Relaxed structures: amorphous SiO2/HfO2 with an oxide layer of 75% Nd and 25% Ac

Each slab has the added oxide between SiO2 below and HfO2 above. Learned potentials melted, quenched and relaxed it. DFT then relaxed only its middle, for up to 12 steps.

A slab (Ac2Hf24Nd6O108Si24), relaxed in r2SCAN:
164
Lattice="10.5 0 0 0 10.5 0 0 0 29" pbc="T T F"
O 6.88 1.986 5.116
O 9.453 3.037 5.106
O 0.9 5.006 5.209
O 8.8 5.603 5.33
O 7.811 8.13 5.351
O 8.746 0.333 5.489
O 3.539 5.602 5.507
O 6.226 5.941 5.609
Si 8.409 1.913 5.692
Si 9.922 4.499 5.726
O 1.839 7.519 5.72
O 4.389 0.881 5.768
O 4.967 3.49 5.815
Si 5.539 1.998 6.039
Si 2.026 5.938 5.973
Si 7.684 6.596 5.952
O 10.185 8.838 6.038
O 2.057 10.131 6.02
Si 4.941 5.082 6.125
Si 8.664 9.329 6.099
Si 1.22 8.806 6.463
Si 3.386 0.126 6.81
O 8.416 2.32 7.263
O 10.035 4.465 7.354
O 3.985 9.291 7.495
O 5.978 1.661 7.584
O 1.813 5.718 7.574
O 7.998 6.759 7.567
O 8.048 9.364 7.619
O 4.933 5.23 7.729
O 3.024 1.074 8.053
O 1.264 8.725 8.084
O 1.68 3.224 8.152
Si 0.859 4.606 8.268
O 5.887 7.891 8.278
Si 7.259 2.281 8.378
Si 7.469 8.053 8.419
O 6.823 3.774 8.815
Si 4.512 8.521 8.797
Si 2.747 2.341 8.976
O 4.152 3.132 8.985
Si 5.271 4.274 9.004
O 7.204 1.21 9.626
Si 0.704 8.947 9.568
O 10.486 10.394 9.583
O 0.569 4.956 9.739
O 4.963 9.93 9.714
O 3.735 7.524 9.79
O 10.33 7.595 9.969
O 7.764 8.361 9.981
Si 5.916 0.534 10.445
O 2.304 1.937 10.457
O 9.675 2.33 10.508
O 5.24 4.657 10.604
Si 0.22 6.197 10.695
O 1.878 8.998 10.725
Si 10.068 0.768 10.91
Si 2.814 7.702 11.145
O 5.245 1.863 11.212
O 1.788 6.404 11.214
O 9.514 5.272 11.404
Si 7.848 9.072 11.475
O 6.606 10.168 11.648
O 9.056 10.195 11.627
Si 4.795 3.435 11.68
Si 9.754 3.554 11.665
O 0.748 0.965 11.992
O 3.237 3.549 12.04
Si 1.967 2.297 12.103
O 0.786 3.535 12.236
O 8.527 3.208 12.611
O 3.483 7.908 12.582
O 7.835 7.911 12.561
O 5.706 3.716 12.984
Nd 7.437 5.354 13.117
O 0.556 7.7 13.102
Nd 1.682 9.706 13.37
O 2.469 1.644 13.539
Nd 6.854 1.704 13.63
Nd 1.665 5.811 13.628
O 9.822 5.35 13.949
O 5.543 0.106 14.236
O 6.696 6.716 14.833
Nd 5.001 8.632 14.774
O 10.433 9.84 14.82
Ac 9.303 7.669 14.855
O 7.671 4.097 15.091
O 10.285 2.072 15.211
Hf 9.675 4.019 15.412
O 1.441 4.41 15.37
O 2.834 9.547 15.467
O 1.814 7.007 15.694
O 7.622 1.569 15.774
Hf 9.4 0.509 16.049
Ac 2.154 2.203 16.107
O 8.021 9.376 16.225
O 9.577 5.595 16.663
Nd 6.825 5.497 16.843
Hf 1.865 8.752 17.042
Hf 1.28 5.599 17.123
O 5.463 3.486 17.186
O 5.386 7.721 17.201
O 0.66 0.12 17.292
O 0.29 3.506 17.325
O 0.037 7.859 17.276
O 5.904 0.251 17.622
Hf 6.922 2.079 17.587
O 2.813 4.399 17.787
Hf 7.015 8.947 17.871
O 8.767 1.23 18.02
O 2.515 7.02 18.155
O 7.934 3.759 18.27
O 7.815 7.064 18.258
O 3.35 1.832 18.407
O 3.288 9.376 18.404
Hf 4.304 3.682 18.826
Hf 9.772 3.71 18.946
Hf 4.3 7.423 18.911
Hf 4.469 0.345 19.037
Hf 9.633 7.468 18.98
Hf 10.128 0.216 19.087
O 8.585 9.305 19.098
O 5.176 5.581 19.248
O 0.139 5.567 19.304
O 5.75 2.087 19.494
O 0.322 2.061 19.591
O 0.57 8.974 19.569
O 5.628 8.988 19.553
O 9.679 0.301 21.149
O 9.678 3.796 21.145
O 9.676 7.299 21.145
O 4.43 0.303 21.153
O 4.428 3.801 21.154
O 4.428 7.301 21.152
O 1.709 0.3 21.344
O 6.959 0.305 21.348
O 1.709 3.802 21.341
O 6.957 3.803 21.347
O 1.708 7.3 21.345
O 6.958 7.304 21.352
Hf 0.594 2.05 21.626
Hf 5.843 2.054 21.636
Hf 0.596 5.549 21.627
Hf 5.846 5.553 21.637
Hf 0.596 9.05 21.629
Hf 5.846 9.055 21.635
Hf 3.181 0.3 22.736
Hf 8.433 0.303 22.736
Hf 3.179 3.8 22.736
Hf 8.434 3.801 22.734
Hf 3.182 7.3 22.737
Hf 8.436 7.301 22.737
O 4.479 2.051 23.113
O 9.731 2.051 23.105
O 9.731 5.549 23.102
O 4.48 5.552 23.112
O 9.732 9.046 23.105
O 4.48 9.05 23.109
O 2.037 2.053 23.152
O 7.288 2.054 23.161
O 2.037 5.55 23.158
O 7.29 5.552 23.163
O 2.037 9.052 23.159
O 7.29 9.057 23.163

A slab (Ac2Hf24Nd6O108Si24), relaxed in r2SCAN:
164
Lattice="10.5 0 0 0 10.5 0 0 0 30" pbc="T T F"
O 8.882 0.385 5.224
O 0.942 1.291 5.317
O 0.524 9.231 5.446
O 6.196 0.616 5.536
O 3.593 0.827 5.451
O 0.556 6.672 5.678
Si 10.387 0.167 5.803
O 7.774 2.646 6.017
O 2.601 3.229 5.959
Si 7.65 1.052 6.069
Si 2.325 1.642 6.06
O 9.667 4.363 6.175
O 2.803 8.039 6.183
Si 1.197 8.036 6.299
Si 4.857 0.524 6.434
O 7.023 5.058 6.439
O 5.389 7.23 6.366
Si 0.125 5.529 6.744
Si 8.195 3.984 6.796
O 4.294 5.002 6.77
Si 5.708 5.776 7.027
Si 4.173 8.086 7.043
O 4.696 9.592 7.136
Si 2.924 4.26 7.174
O 10.269 0.291 7.414
O 1.544 5.079 7.404
O 7.701 0.554 7.621
O 2.305 1.253 7.663
O 4.858 1.587 7.692
O 9.619 6.216 7.838
O 0.794 8.129 7.896
O 8.791 8.791 8.318
Si 8.999 10.402 8.324
O 8.339 3.732 8.392
O 3.883 7.493 8.537
Si 3.509 1.893 8.57
O 3.242 3.494 8.579
O 5.988 5.991 8.615
Si 9.894 7.629 8.575
O 9.375 0.403 9.811
Si 8.522 4.171 9.944
O 3.388 1.26 10.037
Si 5.676 5.227 10.086
Si 4.348 7.833 10.074
O 10.121 7.755 10.201
O 5.611 8.867 10.242
O 9.28 5.518 10.363
O 9.548 3.047 10.515
O 7.041 4.465 10.505
O 4.62 4.117 10.648
O 4.979 6.499 10.783
Nd 1.282 9.695 10.819
O 3.028 8.234 10.85
Si 9.323 1.52 11.043
Si 9.14 6.87 11.246
O 7.662 7.504 11.261
O 7.822 1.658 11.565
Si 3.715 1.317 11.681
Si 6.406 8.511 11.655
O 5.289 1.102 11.818
O 0.028 1.102 11.993
Si 3.953 4.246 12.16
O 2.74 0.243 12.303
O 3.279 2.748 12.321
O 7.143 9.819 12.313
O 2.696 5.214 12.355
Si 6.739 0.917 12.516
O 9.723 6.595 12.684
O 0.983 8.712 12.665
O 5.356 8.06 12.768
Nd 2.924 7.473 13.231
O 5.139 4.477 13.264
Ac 0.784 3.733 13.451
O 6.822 1.33 14.029
Nd 1.075 10.484 14.132
Si 9.813 6.315 14.327
O 9.315 4.789 14.514
Si 5.256 5.208 14.748
O 0.908 6.376 14.703
O 3.515 9.078 14.815
O 3.859 6.015 14.945
O 6.464 6.32 14.867
Ac 6.1 9.123 14.944
O 10.404 1.88 14.994
O 9.022 7.473 15.162
O 1.773 3.745 15.481
O 2.5 1.019 15.56
Nd 8.2 2.22 15.898
O 5.622 4.254 16.038
O 0.945 9.249 16.059
O 7.743 10.496 16.13
Hf 3.114 9.784 16.644
Hf 1.241 2.163 16.655
Nd 2.399 5.644 16.657
Hf 7.081 6.054 16.816
Hf 10.05 8.078 16.82
O 5.032 10.265 17.059
O 6.486 8.01 17.199
O 3.518 7.871 17.529
O 9.868 2.075 17.648
O 7.778 4.36 17.713
O 8.849 6.567 17.736
O 1.012 7.118 17.837
O 1.994 0.525 17.949
O 2.078 3.591 17.991
O 8.962 9.229 18.028
Hf 7.011 10.278 18.003
O 7.135 1.803 18.111
O 5.617 5.851 18.332
Nd 5.685 3.549 18.5
Hf 5.092 7.798 18.756
Hf 8.954 2.176 19.491
Hf 8.698 5.461 19.508
O 6.077 9.315 19.513
O 10.145 4.094 19.651
Hf 1.605 7.41 19.768
Hf 1.847 0.328 19.885
O 8.195 0.273 19.919
Hf 1.61 3.588 19.9
O 2.617 5.57 19.896
Hf 9.072 8.692 19.938
O 3.156 8.975 19.902
O 3.114 2.06 20.006
O 0.465 1.769 20.142
O 7.456 3.719 20.079
O 10.184 6.892 20.081
O 7.579 7.192 20.128
O 0.535 9.256 20.076
O 4.968 7.24 21.023
O 4.986 3.824 21.069
O 5.016 0.342 21.309
O 8.438 2.058 21.715
O 8.434 5.448 21.716
Hf 4.053 2.051 21.839
O 2.538 3.822 21.821
Hf 3.926 5.548 21.755
O 2.528 7.299 21.816
O 8.36 9.043 21.789
Hf 4.054 9.07 21.804
O 2.602 0.254 21.855
Hf 6.932 0.289 22.09
Hf 6.932 3.788 22.087
Hf 6.931 7.292 22.086
O 6.042 2.039 22.712
O 0.017 3.779 22.743
O 6.043 5.54 22.705
O 0.016 7.285 22.746
O 6.041 9.039 22.713
O 0.016 0.283 22.755
Hf 9.455 5.538 23.446
Hf 9.454 2.037 23.459
Hf 9.454 9.037 23.455
O 3.094 2.035 23.632
O 3.096 5.539 23.631
O 3.098 9.037 23.643
Hf 1.769 0.283 23.685
Hf 1.767 3.784 23.679
Hf 1.768 7.286 23.681
O 8.237 0.283 23.812
O 8.239 3.787 23.806
O 8.238 7.281 23.802
O 0.728 2.038 24.528
O 0.729 5.532 24.519
O 0.727 9.032 24.526

A slab (Ac2Hf24Nd6O108Si24), relaxed in r2SCAN:
164
Lattice="10.5 0 0 0 10.5 0 0 0 29" pbc="T T F"
O 8.595 2.858 5.045
O 0.786 3.398 5.221
O 10.207 0.818 5.309
O 5.875 2.416 5.366
O 2.65 5.409 5.383
O 3.262 2.797 5.519
Si 10.053 2.413 5.647
O 3.583 8.041 5.593
O 1.741 9.798 5.585
O 4.184 0.282 5.805
Si 7.246 3.088 5.946
Si 2.167 3.931 5.924
Si 4.482 1.883 6.05
O 9.866 8.601 6.003
Si 0.245 10.005 6.119
O 7.181 4.684 6.228
O 5.073 6.066 6.157
Si 3.532 6.531 6.197
O 7.477 7.368 6.194
Si 3.209 9.513 6.18
Si 6.567 6.095 6.731
Si 8.673 8.107 7.027
O 10.048 2.59 7.257
O 7.49 2.323 7.355
O 4.572 2.184 7.639
O 2.063 4.099 7.558
O 2.935 6.519 7.717
O 0.291 10.341 7.709
O 3.147 9.309 7.783
O 8.343 9.506 7.822
Si 8.811 2.454 8.277
O 8.938 7.068 8.296
O 6.499 6.269 8.352
Si 2.335 5.307 8.629
Si 9.527 10.202 8.719
O 9.007 1.143 9.204
Si 4.729 1.703 9.2
O 8.862 3.725 9.222
O 4.761 0.052 9.29
Si 7.711 6.802 9.343
Si 3.417 9.587 9.352
O 3.55 4.792 9.573
O 1.315 6.119 9.608
O 5.993 2.516 9.805
O 3.236 8.071 9.922
O 9.805 9.209 9.956
O 3.589 2.088 10.344
O 7.194 8.015 10.309
O 2.446 10.392 10.41
O 8.362 5.839 10.478
Si 2.092 7.159 10.612
Si 8.799 4.262 10.724
O 5.353 6.426 10.742
Si 4.194 5.356 10.944
Si 6.02 3.043 11.365
O 1.093 8.101 11.438
Si 2.987 1.054 11.456
O 7.5 3.717 11.541
Si 6.143 7.612 11.515
Si 10.268 9.127 11.507
O 4.844 4.136 11.742
O 10.046 4.275 11.683
O 2.955 6.2 11.668
O 0.115 0.148 11.843
O 5.129 8.831 11.829
O 1.87 1.788 12.424
O 5.946 1.915 12.433
O 3.936 0.388 12.616
O 9.416 8.551 12.721
Nd 9.05 6.272 12.923
O 6.707 7.062 12.919
Si 5.155 9.859 13.115
Si 0.709 0.808 13.195
O 0.712 6.157 13.536
O 6.63 10.119 13.648
O 10.099 1.714 13.903
Nd 0.776 3.893 13.882
Ac 2.3 7.82 13.931
Ac 7.511 1.926 14.165
O 8.882 4.256 14.247
O 1.382 10.219 14.171
O 4.419 9.144 14.431
O 8.595 6.91 15.169
Nd 6.226 7.58 15.216
O 1.956 2.528 15.529
Nd 3.409 0.82 15.578
O 3.18 6.281 15.606
O 5.432 1.879 15.653
Nd 9.531 8.889 15.718
O 0.346 5.012 15.951
Hf 8.689 4.898 16.072
O 1.276 8.264 16.192
O 7.657 3.082 16.328
O 6.727 5.673 16.45
O 7.261 9.148 16.502
Hf 1.741 6.136 16.851
Hf 6.138 2.403 17.471
Nd 0.899 2.634 17.537
O 2.28 0.315 17.594
O 10.099 0.155 17.69
O 4.866 0.532 17.802
O 4.743 3.955 17.826
O 9.562 4.105 17.785
O 9.941 7.807 17.767
O 5.274 7.672 18.004
O 2.137 4.617 18.183
Hf 1.152 9.2 18.178
Hf 6.319 9.603 18.215
Hf 6.002 5.576 18.265
O 7.357 0.962 18.389
O 2.221 7.349 18.458
O 6.989 3.831 18.872
O 7.663 6.187 19.215
Hf 9.032 0.457 19.375
Hf 3.54 0.653 19.395
O 2.31 2.271 19.392
Hf 3.526 3.881 19.459
Hf 8.807 4.252 19.539
Hf 9.088 7.546 19.511
Hf 3.818 7.785 19.52
O 7.808 9.184 19.466
O 2.513 9.418 19.721
O 9.774 2.336 19.846
O 4.582 5.815 19.876
O 10.332 9.316 19.948
O 5.019 9.44 19.948
O 4.821 2.285 19.951
O 10.113 5.833 20.038
O 3.708 0.588 21.622
O 8.958 0.594 21.616
O 3.704 4.092 21.62
O 8.953 4.094 21.618
O 3.707 7.592 21.623
O 8.956 7.585 21.62
O 0.984 0.587 21.819
O 6.236 0.588 21.809
O 0.982 4.088 21.823
O 6.231 4.088 21.81
O 0.984 7.582 21.821
O 6.233 7.589 21.811
Hf 5.118 2.337 22.101
Hf 10.369 2.337 22.104
Hf 5.117 5.838 22.1
Hf 10.367 5.835 22.11
Hf 5.117 9.339 22.104
Hf 10.371 9.335 22.103
Hf 2.455 0.586 23.208
Hf 7.705 0.588 23.2
Hf 2.456 4.086 23.209
Hf 7.702 4.087 23.201
Hf 2.455 7.584 23.21
Hf 7.702 7.587 23.202
O 1.306 2.336 23.634
O 3.748 2.337 23.574
O 6.555 2.338 23.627
O 8.996 2.34 23.573
O 1.308 5.835 23.641
O 3.751 5.838 23.577
O 6.555 5.838 23.626
O 8.997 5.837 23.581
O 1.306 9.334 23.633
O 3.749 9.34 23.58
O 6.556 9.338 23.628
O 8.997 9.341 23.57

A slab (Ac2Hf24Nd6O108Si24), relaxed in r2SCAN:
164
Lattice="10.5 0 0 0 10.5 0 0 0 29" pbc="T T F"
O 2.804 2.815 5.074
O 8.186 3.61 5.056
O 5.684 2.677 5.222
O 4.209 0.537 5.285
O 9.304 6.249 5.312
O 7.726 0.898 5.439
O 0.268 4.088 5.395
O 0.856 7.983 5.497
Si 4.201 2.12 5.647
Si 7.235 2.443 5.73
Si 9.264 4.665 5.729
O 8.827 8.846 5.738
O 6.186 9.282 5.718
O 3.549 8.567 5.805
Si 1.425 3.113 5.966
Si 9.853 7.605 6.048
Si 4.667 9.713 6.106
Si 7.643 9.903 6.131
O 0.707 1.694 6.36
Si 2.077 8.446 6.481
O 1.689 9.894 7.085
O 4.124 2.274 7.253
O 8.797 4.752 7.283
O 7.365 2.613 7.352
O 1.978 3.761 7.351
Si 0.971 0.713 7.643
O 2.145 7.383 7.713
O 10.065 7.369 7.675
O 4.688 10.034 7.695
O 7.71 10.076 7.742
Si 2.926 2.761 8.22
O 6.269 7.274 8.196
Si 7.881 3.848 8.27
O 10.11 0.345 8.405
O 1.993 1.491 8.65
Si 0.854 7.152 8.678
O 6.58 4.637 8.773
Si 8.698 10.33 9
Si 6.017 6.028 9.276
Si 4.549 10.149 9.319
Si 6.956 8.226 9.37
O 8.775 3.358 9.496
O 0.825 5.766 9.502
O 3.285 3.461 9.617
O 8.442 8.825 9.635
O 0.775 8.332 9.824
O 3.129 9.662 9.811
O 4.59 5.745 9.932
O 5.839 9.24 9.941
O 8.17 0.926 10.047
O 4.748 1.108 9.997
O 6.979 6.848 10.373
Si 9.111 2.225 10.638
O 0.109 1.726 10.787
Si 3.809 4.531 10.752
Nd 2.212 0.812 11.075
Si 0.929 5.455 11.137
O 2.545 5.282 11.432
Si 0.748 8.341 11.454
O 0.079 4.262 11.674
O 4.665 3.79 11.875
O 0.478 6.834 11.911
O 10.138 9.473 11.888
Ac 6.024 1.581 11.981
O 8.317 2.527 12.015
O 2.139 8.939 12.115
Nd 6.686 7.691 12.557
O 3.839 0.241 12.817
O 4.442 7.978 13.092
O 6.764 10.017 13.068
Si 3.406 9.209 13.16
O 0.917 0.801 13.349
Si 10.333 10.103 13.425
Nd 10.178 3.027 13.555
O 6.591 5.857 13.724
O 0.34 8.754 14.143
O 8.999 0.172 14.181
Nd 4.325 5.752 14.22
O 1.843 3.687 14.317
O 8.118 8.195 14.298
Si 7.612 9.761 14.452
O 2.852 9.296 14.741
O 2.001 6.885 14.842
O 9.802 4.723 14.888
Si 1.496 8.373 15.205
Ac 2.611 1.532 15.292
Nd 8.13 6.265 15.565
Hf 1.299 5.114 15.685
O 6.726 9.912 15.749
O 4.846 2.081 16.026
O 3.457 5.114 16.099
O 5.626 6.705 16.124
O 0.429 1.99 16.24
O 0.955 9.062 16.547
O 10.466 6.466 16.572
Nd 4.961 9.119 17.049
O 3.287 0.59 17.64
O 1.326 4.462 17.62
Hf 4.661 5.872 17.691
O 3.255 7.379 17.669
O 8.468 7.578 17.683
O 8.787 0.471 17.751
Hf 4.865 1.988 17.945
Hf 9.951 9.121 17.895
Hf 10.2 2.026 18.013
O 9.207 3.955 18.017
O 4.133 3.885 18.181
Hf 10.343 5.757 18.412
O 5.835 0.138 18.535
O 6.6 5.403 18.604
O 5.659 7.775 18.718
O 0.528 0.082 18.784
O 6.629 2.472 18.817
O 0.455 7.782 18.965
O 1.232 2.396 19.276
Hf 2.345 0.551 19.431
Hf 7.572 0.569 19.35
Hf 2.483 3.999 19.366
Hf 7.753 3.971 19.405
Hf 7.406 7.337 19.355
Hf 2.391 7.403 19.459
O 1.237 5.598 19.821
O 3.725 5.807 19.837
O 8.481 9.195 19.771
O 3.668 2.118 19.906
O 8.876 2.156 19.922
O 8.825 5.782 19.914
O 3.21 9.237 19.892
O 2.377 3.959 21.549
O 2.383 7.465 21.547
O 2.381 0.47 21.552
O 7.632 0.464 21.552
O 7.628 3.967 21.552
O 7.631 7.464 21.553
O 4.91 0.465 21.743
O 10.158 0.464 21.75
O 4.906 3.962 21.745
O 10.156 3.965 21.748
O 4.909 7.465 21.749
O 10.159 7.463 21.742
Hf 3.791 2.213 22.036
Hf 9.044 2.213 22.036
Hf 3.795 5.713 22.032
Hf 9.042 5.714 22.036
Hf 3.796 9.215 22.034
Hf 9.044 9.213 22.036
Hf 1.13 0.463 23.137
Hf 6.379 0.464 23.136
Hf 1.129 3.962 23.135
Hf 6.377 3.963 23.136
Hf 1.13 7.462 23.131
Hf 6.381 7.463 23.139
O 2.423 2.215 23.511
O 7.671 2.216 23.507
O 2.424 5.713 23.502
O 7.674 5.715 23.511
O 2.424 9.215 23.503
O 7.674 9.213 23.509
O 5.23 2.213 23.562
O 10.481 2.214 23.563
O 5.232 5.713 23.56
O 10.483 5.716 23.561
O 5.233 9.217 23.564
O 10.483 9.211 23.562

A slab (Ac2Hf24Nd6O108Si24), relaxed in r2SCAN:
164
Lattice="10.5 0 0 0 10.5 0 0 0 29" pbc="T T F"
O 7.322 1.73 5.032
O 6.641 9.567 5.112
O 9.236 10.458 5.141
O 7.495 7.1 5.298
O 0.609 8.67 5.257
O 7.77 4.581 5.35
O 1.306 0.767 5.501
Si 7.697 0.242 5.585
O 10.034 6.24 5.564
O 4.83 7.526 5.7
O 2.22 6.694 5.758
Si 6.352 8.117 5.844
Si 0.179 10.134 5.796
Si 7.357 3.101 5.939
Si 8.454 5.959 5.94
O 3.028 2.708 5.971
O 4.219 4.967 6.06
Si 0.727 7.261 6.058
Si 3.73 6.478 6.324
O 5.844 3.1 6.556
Si 1.938 1.7 6.673
Si 4.263 3.494 6.727
O 8.655 2.882 6.867
O 7.672 0.173 7.219
O 6.643 8.289 7.427
O 0.143 10.117 7.426
O 0.671 2.4 7.474
O 8.443 6.073 7.574
O 0.541 7.594 7.658
O 2.887 0.908 7.759
O 3.634 6.554 7.922
Si 9.725 2.888 8.055
Si 7.491 9.409 8.228
O 3.903 3.24 8.319
Si 0.024 8.908 8.507
O 10.012 4.357 8.69
O 8.922 8.913 8.837
Si 3.713 1.753 8.932
Si 8.857 5.46 9.043
O 9.557 1.859 9.295
O 5.169 1.233 9.389
Si 3.595 6.069 9.459
O 6.468 9.609 9.489
O 5.097 5.557 9.747
O 1.068 9.036 9.683
O 7.56 4.745 9.796
O 2.49 4.908 9.775
O 9.424 6.515 10.133
O 3.504 10.111 10.106
O 2.909 2.216 10.258
Si 5.22 10.35 10.274
O 3.285 7.263 10.516
Si 1.967 9.975 10.64
Si 2.259 3.614 10.717
Si 6.237 4.99 10.709
Si 10.314 1.894 10.753
O 0.702 3.286 10.939
O 0.938 0.687 10.98
O 5.644 3.664 11.5
Si 9.83 6.66 11.727
O 9.153 1.832 11.801
O 1.012 6.717 11.786
O 5.574 10.171 11.804
O 6.53 6.039 11.937
Si 2.463 7.485 11.901
O 2.061 9.085 12.01
O 2.99 3.97 12.164
O 9.28 8.02 12.414
O 9.642 5.299 12.57
Si 4.519 3.6 12.714
Nd 7.184 9.136 13.078
O 3.092 6.971 13.251
Nd 8.732 3.24 13.45
O 4.514 2.257 13.547
Si 6.2 5.832 13.55
O 4.885 4.843 13.717
Nd 1.264 5.263 13.803
O 8.698 0.216 13.93
Ac 0.434 9.596 14.101
O 0.363 3.096 14.162
O 6.003 7.282 14.223
O 7.412 5.1 14.3
O 2.904 10.122 14.5
O 6.024 10.395 14.923
Hf 4.266 0.905 15.052
O 1.209 7.672 15.276
O 8.283 8.618 15.484
O 10.253 5.338 15.593
Ac 3.84 8.037 15.608
O 8.118 2.363 15.654
Hf 8.004 0.047 15.792
O 2.737 5.483 15.9
O 2.773 2.417 16.094
Nd 7.797 6.43 16.217
Nd 0.116 2.929 16.323
O 5.105 2.213 16.648
Hf 3.991 4.083 16.594
O 9.928 0.514 16.665
O 5.95 4.59 16.825
Hf 0.912 6.431 16.828
O 3.868 10.364 16.961
Hf 7 2.85 17.208
O 5.873 7.548 17.261
O 7.159 0.67 17.625
O 9.741 7.275 17.633
O 8.597 4.129 17.678
O 0.867 4.554 17.852
Hf 3.495 1.478 17.962
O 2.389 7.528 17.964
O 3.419 3.652 18.427
O 1.606 1.7 18.641
Nd 10.106 0.603 18.919
Hf 6.099 7.574 19.162
O 7.39 2.485 19.349
O 7.576 6.167 19.304
Hf 6.403 0.394 19.45
Hf 1.575 3.767 19.429
O 7.683 8.999 19.355
O 4.808 1.521 19.517
Hf 9.199 7.559 19.465
Hf 8.474 4.216 19.622
Hf 2.847 7.249 19.83
O 10.13 2.787 19.909
O 4.673 6.35 19.87
O 5.084 9.273 19.916
O 2.179 5.571 20.013
O 9.966 5.719 20.049
O 10.382 9.129 19.976
O 1.173 0.569 21.607
O 6.422 0.569 21.596
O 1.172 4.067 21.604
O 6.42 4.072 21.597
O 1.173 7.573 21.602
O 6.421 7.569 21.595
O 3.894 0.573 21.789
O 9.147 0.57 21.797
O 3.891 4.07 21.788
O 9.146 4.071 21.796
O 3.895 7.571 21.796
O 9.144 7.573 21.791
Hf 5.011 2.322 22.076
Hf 10.262 2.321 22.088
Hf 5.008 5.819 22.078
Hf 10.258 5.823 22.082
Hf 5.011 9.322 22.076
Hf 10.263 9.32 22.087
Hf 2.429 0.57 23.188
Hf 7.675 0.569 23.183
Hf 2.424 4.069 23.186
Hf 7.672 4.07 23.183
Hf 2.424 7.57 23.187
Hf 7.672 7.57 23.181
O 6.378 2.323 23.55
O 1.13 2.321 23.564
O 3.574 2.32 23.605
O 8.819 2.32 23.609
O 1.127 5.824 23.555
O 3.569 5.816 23.607
O 6.374 5.821 23.553
O 8.817 5.823 23.606
O 1.133 9.319 23.562
O 3.575 9.323 23.606
O 6.379 9.321 23.551
O 8.821 9.318 23.609

A slab (Ac2Hf24Nd6O108Si24), relaxed in r2SCAN:
164
Lattice="10.5 0 0 0 10.5 0 0 0 30" pbc="T T F"
O 2.17 0.05 5.492
O 4.675 0.869 5.518
O 9.89 1.242 5.452
O 7.197 1.579 5.695
O 4.207 8.718 5.854
O 5.341 3.475 5.973
Si 0.76 0.581 6.145
Si 3.661 10.243 6.122
Si 5.706 1.906 6.237
O 4.379 6.017 6.232
O 2.787 3.875 6.334
Si 8.631 1.666 6.445
Si 4.265 4.461 6.687
Si 4.683 7.5 6.844
O 0.191 9.733 6.852
O 8.65 3.185 7.034
O 0.354 4.46 7.003
O 1.183 1.843 7.07
O 6.298 7.531 7.106
Si 1.56 3.396 7.282
O 8.454 5.859 7.409
Si 9.352 4.511 7.638
O 8.646 0.603 7.687
O 3.704 10.429 7.747
O 5.608 1.663 7.854
Si 7.62 7.162 7.993
O 8.622 8.437 7.99
Si 9.533 9.768 7.994
O 3.813 7.754 8.2
O 4.452 4.374 8.311
Si 4.726 0.668 8.778
O 2.054 3.38 8.827
O 9.582 4.357 9.234
O 10.364 10.045 9.324
Si 3.264 4.275 9.418
O 7.565 6.579 9.529
Si 2.947 7.383 9.529
O 1.334 7.721 9.613
O 5.792 10.216 9.562
O 2.883 5.78 9.714
O 3.877 1.31 9.997
Si 8.632 5.393 10.201
O 8.157 9.82 10.649
Si 9.737 10.118 10.788
Si 6.654 0.03 10.939
O 3.716 3.649 10.861
O 9.752 6.39 10.919
O 3.628 8.001 10.865
Si 0.528 7.395 11.016
O 7.658 4.573 11.118
O 10.232 1.02 11.402
O 6.855 1.547 11.354
Si 3.666 2.082 11.399
O 10.325 8.793 11.555
O 2.267 1.454 11.999
O 1.608 6.893 12.097
O 6.181 9.664 12.234
Nd 5.72 4.57 12.269
Si 3.197 7.354 12.342
Si 0.736 1.449 12.569
O 4.588 2.074 12.712
O 4.106 6.102 12.723
Nd 7.933 8.191 12.743
O 0.435 2.89 13.166
O 7.2 6.145 13.342
O 8.807 10.365 13.347
O 3.146 8.427 13.55
O 0.816 0.258 13.737
Ac 7.01 1.407 13.842
Nd 3.359 0.245 14.13
O 9.361 4.775 14.088
O 6.773 3.84 14.22
O 10.005 8.245 14.331
Si 9.982 9.841 14.294
Si 7.796 5.109 14.44
Si 10.313 3.541 14.552
O 7.285 8.565 14.939
O 9.33 2.4 15.147
O 5.358 10.371 15.183
O 0.992 3.982 15.537
Nd 2.798 7.242 15.704
Si 5.984 8.97 15.78
O 3.43 1.924 15.897
O 7.747 5.68 15.948
O 2.57 9.623 15.94
O 9.757 10.278 15.867
O 4.948 7.754 15.979
O 3.389 5.096 16.44
O 7.135 1.807 16.556
Nd 8.731 7.662 16.684
Hf 2.454 3.391 16.843
Hf 9.006 1.591 16.997
Hf 1.036 10.084 16.978
O 0.801 1.617 17.127
O 0.691 8.099 17.208
O 6.561 9.416 17.268
Nd 5.15 1.133 17.386
Ac 5.713 5.135 17.501
O 4.331 3.097 18.29
O 7.022 6.973 18.337
O 9.428 0.053 18.418
O 9.373 2.855 18.524
O 4.38 6.916 18.597
O 9.51 6.782 18.713
O 4.274 9.961 18.652
O 1.84 3.292 18.845
Hf 5.671 8.437 18.93
O 1.461 10.192 18.92
Hf 0.616 1.687 19.231
Hf 0.633 7.877 19.298
O 1.669 6.22 19.366
O 7.116 4.716 19.695
O 7.31 1.403 19.866
Hf 8.214 6.477 20.121
Hf 3.456 3.021 20.186
Hf 8.292 3.208 20.24
O 7.25 8.672 20.17
Hf 8.422 10.303 20.243
Hf 3.312 6.706 20.287
Hf 3.127 10.187 20.309
O 2.063 1.47 20.577
O 2.127 8.423 20.562
O 4.521 1.397 20.696
O 4.187 4.877 20.695
O 4.602 8.438 20.742
O 9.789 8.514 20.697
O 9.773 1.466 20.756
O 9.454 4.907 20.755
O 3.287 3.178 22.374
O 8.538 3.172 22.37
O 3.28 6.688 22.378
O 8.532 6.682 22.371
O 3.278 10.185 22.375
O 8.528 10.183 22.369
O 0.565 3.18 22.562
O 5.815 3.18 22.562
O 0.558 6.682 22.569
O 5.807 6.683 22.572
O 0.556 10.183 22.569
O 5.806 10.181 22.571
Hf 4.694 1.432 22.858
Hf 9.944 1.432 22.855
Hf 4.698 4.929 22.859
Hf 9.949 4.928 22.853
Hf 4.691 8.433 22.863
Hf 9.943 8.433 22.855
Hf 2.031 3.18 23.957
Hf 7.282 3.177 23.953
Hf 2.029 6.682 23.96
Hf 7.282 6.68 23.956
Hf 2.027 10.183 23.959
Hf 7.279 10.181 23.955
O 3.322 1.432 24.332
O 8.572 1.427 24.328
O 3.326 4.931 24.328
O 8.577 4.926 24.322
O 3.32 8.437 24.335
O 8.572 8.432 24.326
O 0.88 1.435 24.384
O 6.132 1.433 24.383
O 0.885 4.929 24.383
O 6.138 4.928 24.383
O 0.88 8.432 24.383
O 6.133 8.431 24.386
